Relaxed surfaces of Pr2Pd3Al5 (Ibam)

Miller indices refer to the conventional cell with roughly a = 10.5 Å, b = 12.8 Å, c = 5.9 Å. A slab's termination, or an adsorbate's site, needn't be the most stable one. Unless it was free, the lattice is the bulk crystal's, which may come from another functional.

A (010) slab (20 Al, 12 Pd and 8 Pr atoms), relaxed in RPBE:
40
Lattice="5.9244 0 0 0 10.5976 0 0 0 29.2889" pbc="T T F"
Al 1.481 0 8.392
Al 4.443 0 8.392
Pd 0 1.58 9.693
Pd 2.962 9.018 9.693
Pr 2.962 2.731 9.826
Pr 0 7.866 9.826
Al 0 4.049 10.127
Al 2.962 6.548 10.127
Al 1.481 0 11.212
Al 4.443 0 11.212
Pd 1.481 5.299 11.669
Pd 4.443 5.299 11.669
Al 2.962 3.578 12.9
Al 0 7.019 12.9
Pd 2.962 1.04 13.057
Pr 0 2.395 13.085
Pr 2.962 8.203 13.085
Pd 0 9.557 13.057
Al 1.481 5.299 14.379
Al 4.443 5.299 14.379
Al 1.481 0 14.909
Al 4.443 0 14.909
Pr 2.962 2.904 16.204
Pd 0 4.258 16.232
Pd 2.962 6.339 16.232
Pr 0 7.694 16.204
Al 0 1.721 16.388
Al 2.962 8.877 16.388
Pd 1.481 0 17.62
Pd 4.443 0 17.62
Al 1.481 5.299 18.077
Al 4.443 5.299 18.077
Al 2.962 1.249 19.162
Al 0 9.348 19.162
Pr 0 2.567 19.463
Pr 2.962 8.03 19.463
Pd 2.962 3.719 19.596
Pd 0 6.878 19.596
Al 1.481 5.299 20.897
Al 4.443 5.299 20.897

A (010) slab with CO added as an adsorbate (20 Al, 1 C, 1 O, 12 Pd and 8 Pr atoms), relaxed in RPBE with the first 32 atoms held:
42
Lattice="5.9244 0 0 0 10.5976 0 0 0 29.2889" pbc="T T F"
Al 1.481 0 7.142
Al 4.443 0 7.142
Pd 0 1.58 8.443
Pd 2.962 9.018 8.443
Pr 2.962 2.731 8.576
Pr 0 7.866 8.576
Al 0 4.049 8.877
Al 2.962 6.548 8.877
Al 1.481 0 9.962
Al 4.443 0 9.962
Pd 1.481 5.299 10.419
Pd 4.443 5.299 10.419
Al 2.962 3.578 11.65
Al 0 7.019 11.65
Pd 2.962 1.04 11.807
Pr 0 2.395 11.835
Pr 2.962 8.203 11.835
Pd 0 9.557 11.807
Al 1.481 5.299 13.129
Al 4.443 5.299 13.129
Al 1.481 0 13.659
Al 4.443 0 13.659
Pr 2.962 2.904 14.954
Pd 0 4.258 14.982
Pd 2.962 6.339 14.982
Pr 0 7.694 14.954
Al 0 1.721 15.138
Al 2.962 8.877 15.138
Pd 1.481 0 16.37
Pd 4.443 0 16.37
Al 1.481 5.299 16.827
Al 4.443 5.299 16.827
Al 2.962 1.256 17.865
Al 0 9.309 17.862
Pr 2.962 7.984 18.238
Pd 2.962 3.753 18.277
Pd 0 6.843 18.294
Pr 0 2.4 18.411
Al 1.445 5.288 19.693
Al 4.48 5.288 19.693
C 0 4.016 20.492
O 0 2.815 20.865

A (010) slab with CO added as an adsorbate (20 Al, 1 C, 1 O, 12 Pd and 8 Pr atoms), relaxed in RPBE with the first 32 atoms held:
42
Lattice="5.9244 0 0 0 10.5976 0 0 0 29.2889" pbc="T T F"
Al 1.481 0 7.142
Al 4.443 0 7.142
Pd 0 1.58 8.443
Pd 2.962 9.018 8.443
Pr 2.962 2.731 8.576
Pr 0 7.866 8.576
Al 0 4.049 8.877
Al 2.962 6.548 8.877
Al 1.481 0 9.962
Al 4.443 0 9.962
Pd 1.481 5.299 10.419
Pd 4.443 5.299 10.419
Al 2.962 3.578 11.65
Al 0 7.019 11.65
Pd 2.962 1.04 11.807
Pr 0 2.395 11.835
Pr 2.962 8.203 11.835
Pd 0 9.557 11.807
Al 1.481 5.299 13.129
Al 4.443 5.299 13.129
Al 1.481 0 13.659
Al 4.443 0 13.659
Pr 2.962 2.904 14.954
Pd 0 4.258 14.982
Pd 2.962 6.339 14.982
Pr 0 7.694 14.954
Al 0 1.721 15.138
Al 2.962 8.877 15.138
Pd 1.481 0 16.37
Pd 4.443 0 16.37
Al 1.481 5.299 16.827
Al 4.443 5.299 16.827
Al 3.082 1.105 18.126
Al 5.774 9.409 18.076
Pr 0.112 2.394 18.334
Pd 2.982 3.653 18.306
Pd 5.856 6.859 18.348
Pr 2.783 8.255 18.407
C 1.294 0.024 18.719
O 2.485 10.449 19.458
Al 1.483 5.286 19.596
Al 4.366 5.295 19.624

A (010) slab with H added as an adsorbate (20 Al, 1 H, 12 Pd and 8 Pr atoms), relaxed in RPBE with the first 32 atoms held:
41
Lattice="5.9244 0 0 0 10.5976 0 0 0 29.2889" pbc="T T F"
Al 1.481 0 7.142
Al 4.443 0 7.142
Pd 0 1.58 8.443
Pd 2.962 9.018 8.443
Pr 2.962 2.731 8.576
Pr 0 7.866 8.576
Al 0 4.049 8.877
Al 2.962 6.548 8.877
Al 1.481 0 9.962
Al 4.443 0 9.962
Pd 1.481 5.299 10.419
Pd 4.443 5.299 10.419
Al 2.962 3.578 11.65
Al 0 7.019 11.65
Pd 2.962 1.04 11.807
Pr 0 2.395 11.835
Pr 2.962 8.203 11.835
Pd 0 9.557 11.807
Al 1.481 5.299 13.129
Al 4.443 5.299 13.129
Al 1.481 0 13.659
Al 4.443 0 13.659
Pr 2.962 2.904 14.954
Pd 0 4.258 14.982
Pd 2.962 6.339 14.982
Pr 0 7.694 14.954
Al 0 1.721 15.138
Al 2.962 8.877 15.138
Pd 1.481 0 16.37
Pd 4.443 0 16.37
Al 1.481 5.299 16.827
Al 4.443 5.299 16.827
Al 2.963 1.265 17.898
Al 0 9.335 17.884
Pr 2.961 8.007 18.22
Pr 0.001 2.527 18.25
Pd 2.963 3.738 18.326
Pd 0 6.865 18.352
Al 1.442 5.246 19.623
Al 4.482 5.247 19.621
H 5.924 4.113 20.134

A (010) slab with H added as an adsorbate (20 Al, 1 H, 12 Pd and 8 Pr atoms), relaxed in RPBE with the first 32 atoms held:
41
Lattice="5.9244 0 0 0 10.5976 0 0 0 29.2889" pbc="T T F"
Al 1.481 0 7.142
Al 4.443 0 7.142
Pd 0 1.58 8.443
Pd 2.962 9.018 8.443
Pr 2.962 2.731 8.576
Pr 0 7.866 8.576
Al 0 4.049 8.877
Al 2.962 6.548 8.877
Al 1.481 0 9.962
Al 4.443 0 9.962
Pd 1.481 5.299 10.419
Pd 4.443 5.299 10.419
Al 2.962 3.578 11.65
Al 0 7.019 11.65
Pd 2.962 1.04 11.807
Pr 0 2.395 11.835
Pr 2.962 8.203 11.835
Pd 0 9.557 11.807
Al 1.481 5.299 13.129
Al 4.443 5.299 13.129
Al 1.481 0 13.659
Al 4.443 0 13.659
Pr 2.962 2.904 14.954
Pd 0 4.258 14.982
Pd 2.962 6.339 14.982
Pr 0 7.694 14.954
Al 0 1.721 15.138
Al 2.962 8.877 15.138
Pd 1.481 0 16.37
Pd 4.443 0 16.37
Al 1.481 5.299 16.827
Al 4.443 5.299 16.827
Al 2.973 1.254 17.9
Al 5.915 9.362 17.885
Pr 0.018 2.54 18.224
Pr 2.961 7.974 18.209
Pd 2.951 3.73 18.307
Pd 5.923 6.897 18.391
Al 4.489 5.155 19.632
Al 1.407 5.112 19.685
H 1.303 6.927 19.726

A (010) slab with H added as an adsorbate (20 Al, 1 H, 12 Pd and 8 Pr atoms), relaxed in RPBE with the first 32 atoms held:
41
Lattice="5.9244 0 0 0 10.5976 0 0 0 29.2889" pbc="T T F"
Al 1.481 0 7.142
Al 4.443 0 7.142
Pd 0 1.58 8.443
Pd 2.962 9.018 8.443
Pr 2.962 2.731 8.576
Pr 0 7.866 8.576
Al 0 4.049 8.877
Al 2.962 6.548 8.877
Al 1.481 0 9.962
Al 4.443 0 9.962
Pd 1.481 5.299 10.419
Pd 4.443 5.299 10.419
Al 2.962 3.578 11.65
Al 0 7.019 11.65
Pd 2.962 1.04 11.807
Pr 0 2.395 11.835
Pr 2.962 8.203 11.835
Pd 0 9.557 11.807
Al 1.481 5.299 13.129
Al 4.443 5.299 13.129
Al 1.481 0 13.659
Al 4.443 0 13.659
Pr 2.962 2.904 14.954
Pd 0 4.258 14.982
Pd 2.962 6.339 14.982
Pr 0 7.694 14.954
Al 0 1.721 15.138
Al 2.962 8.877 15.138
Pd 1.481 0 16.37
Pd 4.443 0 16.37
Al 1.481 5.299 16.827
Al 4.443 5.299 16.827
Al 3.05 1.321 17.87
Al 5.837 9.273 17.869
Pr 0.035 2.599 18.218
Pr 2.925 8.004 18.219
H 1.488 10.582 18.197
Pd 2.963 3.738 18.351
Pd 5.922 6.856 18.351
Al 1.485 5.302 19.659
Al 4.439 5.302 19.65
